Relaxed structures from a DFT study of the aqueous cleavage of the Si-O bond of Si(CH3)3-OSi(CH3)2(OSi(CH3)3) by acid hydrolysis with H3O⁺; 3 further explicit waters

They can include metastable forms and fragments. Learned potentials proposed many of the starting structures.

The reactants' complex (8 C, 33 H, 6 O and 3 Si atoms, charge +1, singlet), relaxed in B3LYP-D4 in a continuum of water:
50
pbc="F F F"
C 3.102 0.158 -2.161
Si 1.745 1.405 -1.887
C 2.236 2.636 -0.576
C 1.287 2.264 -3.477
O 0.405 0.539 -1.357
Si -1.16 0.802 -0.876
C -2.282 -0.126 -2.021
C -1.543 2.614 -0.819
O -1.298 0.14 0.639
Si -0.421 0.192 2.077
C -1.425 -0.741 3.338
C -0.206 1.975 2.579
C 1.232 -0.626 1.81
O -2.929 -2.078 0.575
O -0.877 -3.534 0.105
O 0.293 -4.075 2.354
O 0.765 -2.219 -1.345
H 2.82 -0.582 -2.928
H 4.018 0.669 -2.501
H 3.339 -0.383 -1.231
H 2.463 2.129 0.375
H 3.137 3.186 -0.895
H 1.436 3.37 -0.392
H 0.957 1.535 -4.236
H 2.153 2.813 -3.885
H 0.471 2.987 -3.318
H -3.334 -0.039 -1.706
H -2.02 -1.195 -2.06
H -2.193 0.286 -3.039
H -0.875 3.152 -0.13
H -2.581 2.765 -0.479
H -1.444 3.064 -1.821
H -2.437 -0.315 3.44
H -1.525 -1.804 3.068
H -0.933 -0.687 4.323
H -1.18 2.478 2.692
H 0.324 2.033 3.544
H 0.385 2.53 1.834
H 1.768 -0.714 2.771
H 1.109 -1.637 1.394
H 1.863 -0.045 1.121
H -2.471 -1.207 0.653
H -1.721 -2.977 0.299
H -3.287 -2.259 1.459
H -0.234 -2.974 -0.475
H -0.422 -3.736 0.993
H -0.183 -4.752 2.862
H 0.31 -3.293 2.931
H 0.67 -1.238 -1.346
H 0.692 -2.485 -2.274

The products' complex (8 C, 33 H, 6 O and 3 Si atoms, charge +1, singlet), relaxed in B3LYP-D4 in a continuum of water:
50
pbc="F F F"
C 0.124 -2.908 1.147
Si 1.648 -1.865 0.916
C 2.882 -2.702 -0.205
C 2.406 -1.421 2.558
O 1.154 -0.439 0.156
Si 1.909 0.796 -0.659
C 0.709 2.177 -0.907
C 3.467 1.275 0.222
O 2.281 0.244 -2.198
Si -2.347 0.476 1.203
C -3.604 -0.749 1.825
C -3.179 1.997 0.519
C -1.091 0.896 2.513
O -2.519 2.53 -3.003
O -1.528 -0.258 -0.083
O -1.97 0.028 -2.556
O 0.199 -0.578 -3.762
H 0.404 -3.873 1.603
H -0.374 -3.116 0.187
H -0.602 -2.417 1.814
H 2.43 -2.936 -1.183
H 3.233 -3.646 0.245
H 3.764 -2.063 -0.378
H 1.687 -0.86 3.178
H 2.69 -2.335 3.107
H 3.309 -0.804 2.433
H 1.208 3.021 -1.411
H -0.144 1.862 -1.525
H 0.322 2.533 0.059
H 4.171 0.43 0.282
H 3.244 1.608 1.248
H 3.967 2.102 -0.309
H -4.2 -0.314 2.645
H -3.111 -1.659 2.205
H -4.298 -1.044 1.021
H -3.777 2.498 1.299
H -3.856 1.736 -0.311
H -2.434 2.717 0.143
H -1.588 1.376 3.373
H -0.329 1.592 2.129
H -0.578 -0.008 2.879
H -2.488 3.015 -2.163
H -1.094 -0.221 -3.039
H -1.855 2.962 -3.565
H 3.018 -0.38 -2.289
H -0.547 -0.355 0.008
H -2.163 1.009 -2.738
H -1.811 -0.082 -1.539
H 0.282 -1.538 -3.878
H 0.981 -0.309 -3.216
